Relaxed crystal structures

Ca4N2IBr (R-3m), relaxed in r2SCAN:
{"group": "R-3m", "cell": {"a": 3.755, "c": 42.362}, "sites": [["Ca", "6c", 0, 0, 0.1147], ["Ca", "6c", 0, 0, 0.3913], ["N", "6c", 0, 0, 0.247], ["I", "3a", 0, 0, 0], ["Br", "3b", 0, 0, 0.5]]}

Ca2HfZrN4 (R-3m), relaxed in r2SCAN:
{"group": "R-3m", "cell": {"a": 3.294, "c": 33.539}, "sites": [["N", "6c", 0, 0, 0.1313], ["N", "6c", 0, 0, 0.3693], ["Ca", "6c", 0, 0, 0.2498], ["Zr", "3a", 0, 0, 0], ["Hf", "3b", 0, 0, 0.5]]}

CaMgHf2N4 (R-3m), relaxed in r2SCAN:
{"group": "R-3m", "cell": {"a": 3.23, "c": 32.113}, "sites": [["N", "6c", 0, 0, 0.1247], ["N", "6c", 0, 0, 0.3834], ["Hf", "6c", 0, 0, 0.2458], ["Ca", "3a", 0, 0, 0], ["Mg", "3b", 0, 0, 0.5]]}

CaMgZr2N4 (R-3m), relaxed in r2SCAN:
{"group": "R-3m", "cell": {"a": 3.262, "c": 32.186}, "sites": [["N", "6c", 0, 0, 0.125], ["N", "6c", 0, 0, 0.3831], ["Zr", "6c", 0, 0, 0.2458], ["Ca", "3a", 0, 0, 0], ["Mg", "3b", 0, 0, 0.5]]}

NaLiNb2N4 (R-3m), relaxed in r2SCAN:
{"group": "R-3m", "cell": {"a": 3.106, "c": 32.029}, "sites": [["N", "6c", 0, 0, 0.1223], ["N", "6c", 0, 0, 0.3871], ["Nb", "6c", 0, 0, 0.2452], ["Na", "3a", 0, 0, 0], ["Li", "3b", 0, 0, 0.5]]}

NaNbN2 (Cm), no spin, relaxed in r2SCAN:
{"group": "Cm", "cell": {"a": 5.48, "b": 3.126, "c": 5.946, "beta": 108.34}, "sites": [["Na", "2a", 0, 0, 0], ["Nb", "2a", 0.5357, 0, 0.4996], ["N", "2a", 0.2219, 0, 0.6959], ["N", "2a", 0.7655, 0, 0.3043]]}

NaLiTa2N4 (R-3m), relaxed in r2SCAN:
{"group": "R-3m", "cell": {"a": 3.102, "c": 32.087}, "sites": [["N", "6c", 0, 0, 0.1221], ["N", "6c", 0, 0, 0.3872], ["Ta", "6c", 0, 0, 0.2453], ["Na", "3a", 0, 0, 0], ["Li", "3b", 0, 0, 0.5]]}

CaMgTi2N4 (R-3m), relaxed in r2SCAN:
{"group": "R-3m", "cell": {"a": 3.066, "c": 31.306}, "sites": [["N", "6c", 0, 0, 0.1237], ["N", "6c", 0, 0, 0.3849], ["Ti", "6c", 0, 0, 0.2455], ["Ca", "3a", 0, 0, 0], ["Mg", "3b", 0, 0, 0.5]]}

NaScZr2N4 (R-3m), relaxed in r2SCAN:
{"group": "R-3m", "cell": {"a": 3.256, "c": 32.779}, "sites": [["N", "6c", 0, 0, 0.1278], ["N", "6c", 0, 0, 0.387], ["Zr", "6c", 0, 0, 0.2497], ["Na", "3a", 0, 0, 0], ["Sc", "3b", 0, 0, 0.5]]}

NaScTi2N4 (R-3m), relaxed in r2SCAN:
{"group": "R-3m", "cell": {"a": 3.067, "c": 31.803}, "sites": [["N", "6c", 0, 0, 0.1258], ["N", "6c", 0, 0, 0.3885], ["Ti", "6c", 0, 0, 0.2494], ["Na", "3a", 0, 0, 0], ["Sc", "3b", 0, 0, 0.5]]}

CaMgZr2N4 (R3m), relaxed in r2SCAN:
{"group": "R3m", "cell": {"a": 3.3, "c": 33.219}, "sites": [["Ca", "3a", 0, 0, 0], ["N", "3a", 0, 0, 0.721], ["Zr", "3a", 0, 0, 0.42], ["N", "3a", 0, 0, 0.1269], ["Mg", "3a", 0, 0, 0.8273], ["N", "3a", 0, 0, 0.8867], ["Zr", "3a", 0, 0, 0.5836], ["N", "3a", 0, 0, 0.2908]]}

CaMgZr2N4 (P2/m), relaxed in r2SCAN:
{"group": "P2/m", "cell": {"a": 5.661, "b": 3.267, "c": 5.719, "beta": 109.47}, "sites": [["Ca", "1a", 0, 0, 0], ["Mg", "1e", 0.5, 0.5, 0], ["Zr", "1f", 0, 0.5, 0.5], ["Zr", "1g", 0.5, 0, 0.5], ["N", "2m", 0.2472, 0, 0.7282], ["N", "2n", 0.7379, 0.5, 0.7204]]}
